Relaxed surfaces of In2WO6 (P212121)

Miller indices refer to the conventional cell with roughly a = 4.9 Å, b = 9.1 Å, c = 20.9 Å. A slab's termination, or an adsorbate's site, needn't be the most stable one. Unless it was free, the lattice is the bulk crystal's, which may come from another functional.

A (010) slab (32 In, 96 O and 16 W atoms), relaxed in r2SCAN:
144
Lattice="4.8304 0 0 0 20.5362 0 0 0 31.8753" pbc="T T F"
O 3.405 0.388 7.67
O 3.797 5.939 7.68
O 0.995 12.067 7.706
O 1.458 17.491 7.697
In 2.41 19.217 7.652
O 1.171 7.474 7.836
O 3.635 10.499 7.796
O 1.734 2.548 8.007
O 3.081 15.36 8.037
In 2.826 4.309 8.432
In 2.41 8.989 8.457
In 1.954 13.657 8.562
W 0.118 6.55 8.995
W 4.672 11.409 8.983
O 3.621 18.12 9.024
O 1.247 20.374 9.013
W 2.516 1.306 9.093
O 3.928 2.688 9.114
W 2.383 16.626 9.139
O 1.029 4.939 9.177
O 3.74 12.972 9.3
O 0.958 15.269 9.388
O 3.765 7.948 9.536
O 1.037 10.007 9.533
O 3.648 5.316 10.319
O 1.088 12.611 10.369
In 0.012 19.295 10.379
O 3.549 0.477 10.538
O 1.34 17.616 10.522
O 1.578 2.026 10.65
O 1.05 7.139 10.617
O 3.743 10.666 10.56
In 0.128 3.546 10.672
O 3.36 15.992 10.683
In 4.75 14.398 11.014
In 4.809 8.913 11.235
In 2.335 11.646 11.77
In 2.497 6.131 11.969
O 3.805 18.604 12.208
O 1.159 4.514 12.273
O 3.44 13.38 12.31
In 2.382 17.034 12.319
O 1.113 20.045 12.288
In 2.49 1.242 12.435
O 3.826 2.968 12.401
O 1.342 9.899 12.406
O 3.441 8.011 12.475
O 1.274 15.103 12.495
O 1.31 7.467 13.546
O 3.522 10.518 13.498
O 1.273 12.576 13.483
O 3.788 5.42 13.602
W 0.024 19.301 13.625
W 0.073 3.844 13.742
O 3.47 15.697 13.742
W 2.376 9.027 13.801
W 2.356 14.155 13.752
O 1.085 17.703 13.822
O 3.737 0.286 13.882
O 1.165 2.293 13.873
In 4.8 11.55 14.823
O 1.122 4.83 15.001
In 4.799 6.74 14.972
O 3.79 18.316 14.955
O 1.082 20.122 15.028
O 3.797 3.148 15.139
O 1.301 9.784 15.131
O 3.432 13.237 15.062
O 3.414 8.324 15.226
O 1.295 14.744 15.208
In 4.823 16.441 15.321
In 0.035 1.342 15.583
In 2.45 19.194 16.292
In 2.408 4.095 16.554
O 0.999 12.212 16.65
O 3.71 5.792 16.667
O 3.716 10.753 16.745
O 1.382 17.388 16.737
O 3.497 0.415 16.848
O 1.017 7.299 16.813
O 1.375 2.22 16.92
In 2.384 13.796 16.903
O 3.537 15.707 16.875
In 2.385 8.987 17.052
O 3.58 18.243 18.002
O 1.322 20.251 17.994
O 3.5 2.833 18.053
O 1.055 4.839 18.133
W 4.771 6.381 18.124
W 4.792 11.51 18.074
W 2.488 16.692 18.134
W 2.439 1.236 18.25
O 3.725 13.069 18.33
O 1.373 15.116 18.273
O 3.689 7.961 18.392
O 1.106 10.018 18.378
O 3.689 5.433 19.38
O 1.026 12.525 19.4
In 0.075 19.294 19.441
O 3.757 10.637 19.469
O 1.411 17.568 19.475
O 3.528 0.491 19.587
In 4.798 3.502 19.556
O 1.025 7.156 19.565
O 3.574 16.022 19.602
O 1.389 1.932 19.667
In 0.081 14.405 19.906
In 4.75 8.89 20.105
In 2.394 11.623 20.641
In 2.335 6.138 20.861
O 0.945 4.544 21.192
In 2.544 16.99 21.203
O 3.993 18.511 21.225
O 1.328 9.87 21.315
O 3.465 13.397 21.259
O 1.134 20.059 21.337
O 3.755 2.92 21.353
In 2.427 1.241 21.496
O 3.503 7.926 21.506
O 1.232 15.22 21.556
O 3.452 10.529 22.343
O 1.35 12.588 22.339
O 3.374 5.268 22.487
O 1.325 7.564 22.575
W 4.798 3.91 22.737
O 3.444 15.598 22.698
O 1.512 17.848 22.762
W 0.101 19.231 22.782
O 3.662 0.162 22.863
O 1.206 2.417 22.852
W 2.256 9.127 22.892
W 2.533 13.987 22.88
In 4.369 6.88 23.314
In 4.826 11.547 23.419
In 0.411 16.227 23.443
O 0.666 5.176 23.839
O 4.149 17.988 23.869
O 3.587 13.062 24.039
O 1.22 10.037 24.079
In 4.825 1.319 24.223
O 3.873 3.045 24.178
O 3.41 8.47 24.169
O 1.381 14.598 24.195
O 0.99 20.148 24.205

A (013) slab (32 In, 96 O and 16 W atoms), relaxed in r2SCAN:
144
Lattice="4.8304 0 0 0 33.7362 0 0 0 27.7658" pbc="T T F"
O 0.944 30.876 7.333
O 3.836 32.907 7.44
In 0.034 0.92 7.9
O 1.219 2.623 7.875
O 3.425 4.22 8.174
W 4.659 31.53 8.437
O 3.479 30.109 8.527
O 1.183 7.275 8.594
O 3.455 8.865 8.634
In 4.702 5.635 8.905
O 0.942 33.23 8.979
O 3.413 1.6 9.188
W 2.336 3.156 9.259
O 0.787 12.217 9.325
O 4.166 14.61 9.505
In 4.496 10.366 9.561
W 2.273 8.046 9.809
O 1.315 4.64 9.888
O 1.391 17.987 9.86
In 0.27 16.334 10.14
O 3.606 19.292 10.103
O 0.703 30.983 10.116
O 3.472 6.621 10.17
O 1.462 9.677 10.237
In 2.317 0.122 10.349
In 2.409 29.975 10.266
O 3.357 32.116 10.324
O 3.469 11.946 10.425
O 1.294 2.055 10.537
W 0.073 13.303 10.582
O 0.833 22.439 10.815
O 4.221 24.698 10.789
O 3.459 3.699 10.873
O 1.404 14.762 10.88
In 0.364 26.438 11.112
In 4.621 20.652 11.201
O 1.113 28.316 11.204
W 2.462 18.447 11.288
O 1.404 7.308 11.375
O 3.688 9.173 11.351
O 3.572 16.887 11.367
In 2.387 5.374 11.695
O 3.698 29.801 11.85
In 2.457 10.885 11.869
O 1.561 19.951 11.938
In 4.659 31.827 11.923
O 1.044 12.378 12.047
In 4.779 2.508 12.131
W 0.136 23.55 12.067
O 1.251 33.305 12.131
O 3.499 0.814 12.191
O 3.915 13.822 12.215
O 3.603 22.116 12.235
O 1.439 25.07 12.253
In 2.535 15.343 12.545
O 1.41 17.309 12.497
O 3.804 27.224 12.497
O 0.98 4.295 12.775
In 4.807 8.097 12.83
O 3.706 19.216 12.837
W 0.021 28.826 12.939
O 3.768 6.187 13
O 1.127 30.329 13.1
O 1.378 9.707 13.333
O 1.165 22.739 13.518
W 2.356 0.148 13.563
O 3.92 24.345 13.556
O 3.454 32.25 13.597
In 2.475 21.031 13.721
O 1.27 1.648 13.819
O 3.557 11.226 13.769
In 2.566 25.969 13.82
O 3.685 3.548 13.947
In 0.151 12.963 13.946
In 0.06 17.9 14.045
O 1.142 27.706 13.996
W 4.771 5.047 14.202
O 1.039 6.681 14.169
O 1.505 14.587 14.21
O 3.58 16.192 14.248
O 3.793 29.224 14.432
O 3.542 8.602 14.666
W 2.437 10.105 14.826
O 1.353 32.745 14.766
O 1.291 19.715 14.929
In 2.391 30.834 14.936
O 3.395 0.9 14.991
In 0.12 23.588 15.221
O 1.389 11.707 15.269
O 3.825 21.623 15.269
O 3.854 13.861 15.513
O 1.188 16.815 15.531
In 2.364 2.687 15.635
O 1.084 4.381 15.575
O 3.666 5.626 15.634
O 1.5 25.11 15.551
W 2.551 15.381 15.698
O 3.459 26.554 15.719
In 2.243 7.104 15.842
O 3.976 18.98 15.828
O 1.283 9.13 15.916
In 0.041 28.047 15.897
In 4.803 33.557 16.071
O 1.157 22.045 16.399
O 1.273 29.758 16.415
O 3.82 31.623 16.391
W 0.047 20.485 16.478
O 3.528 10.615 16.562
In 2.205 18.279 16.564
In 2.779 12.493 16.654
O 1.044 1.496 16.893
O 3.819 24.169 16.886
O 1.805 14.233 16.977
O 3.248 16.492 16.951
O 3.71 3.14 17.229
W 2.489 25.628 17.183
O 1.054 26.985 17.34
In 4.732 5.073 17.417
O 0.942 6.815 17.442
In 4.824 8.956 17.5
O 3.877 29.254 17.528
In 2.685 22.597 17.625
O 1.056 32.31 17.596
O 3.119 7.948 17.65
O 1.191 19.639 17.663
O 3.731 0.555 17.878
O 3.806 20.944 17.906
W 4.688 30.885 17.957
In 2.081 28.565 18.205
O 1.751 24.321 18.261
O 3.202 26.714 18.441
W 4.751 2.039 18.507
O 0.998 3.595 18.578
O 3.357 5.702 18.786
In 2.287 33.296 18.86
O 1.04 30.066 19.132
O 1.063 8.822 19.238
O 3.599 31.656 19.172
W 2.244 7.401 19.329
O 1.01 0.975 19.592
O 3.634 2.572 19.891
In 2.449 4.275 19.866
O 1.421 6.024 20.326
O 3.359 8.055 20.433

A (001) slab (16 In, 48 O and 8 W atoms), relaxed in r2SCAN:
72
Lattice="4.8304 0 0 0 8.9219 0 0 0 35.8292" pbc="T T F"
O 3.497 0.034 7.21
O 1.039 1.242 7.749
O 0.75 7.264 8.086
W 4.711 8.88 8.395
In 2.133 1.962 9.273
In 4.712 5.888 9.39
O 3.985 1.368 9.666
O 3.761 7.67 9.73
O 3.441 4.325 9.79
O 1.26 0.355 10.429
O 1.277 3.189 10.71
O 1.415 5.895 10.744
In 2.375 7.741 11.205
W 2.529 4.461 11.474
In 0.041 1.569 11.685
O 3.616 5.91 12.055
O 3.535 3.148 12.357
O 3.538 0.115 12.532
O 1.42 4.554 13.057
O 1.338 7.704 13.126
O 1.348 1.498 13.437
In 0.052 6.123 13.777
W 2.432 0.053 14.078
In 2.409 3.181 14.378
O 3.525 7.535 14.776
O 3.491 1.383 14.974
O 3.804 4.591 15.043
O 1.342 8.745 15.648
O 1.093 5.708 15.669
O 1.061 2.967 15.992
In 2.43 7.052 16.553
In 0.02 1.157 16.669
W 0.015 4.411 16.657
O 3.763 3.06 17.403
O 3.785 5.784 17.497
O 3.556 8.716 17.653
O 1.141 4.666 18.176
O 1.37 7.598 18.332
O 1.347 1.401 18.426
W 2.43 0.05 19.172
In 2.436 3.304 19.16
In 0.015 6.331 19.276
O 3.476 1.494 19.837
O 3.757 4.638 20.181
O 3.508 7.674 20.16
O 1.388 8.792 20.786
O 1.076 3.078 20.856
O 1.11 5.848 21.053
In 4.825 1.28 21.452
W 0.017 4.408 21.751
In 2.468 7.26 22.053
O 3.763 2.963 22.393
O 3.753 5.679 22.703
O 3.835 8.829 22.772
O 1.123 4.346 23.297
O 1.119 1.313 23.472
O 1.201 7.473 23.775
In 2.456 2.892 24.144
W 0.114 0 24.356
In 4.79 5.642 24.624
O 3.693 1.272 25.119
O 3.83 7.488 25.085
O 3.675 4.106 25.4
O 1.026 0.136 26.039
O 1.345 5.713 26.099
O 1.57 3.093 26.163
In 2.297 7.495 26.439
In 4.548 2.499 26.556
W 2.296 4.503 27.435
O 3.165 6.119 27.744
O 3.454 3.218 28.08
O 1.081 4.427 28.619
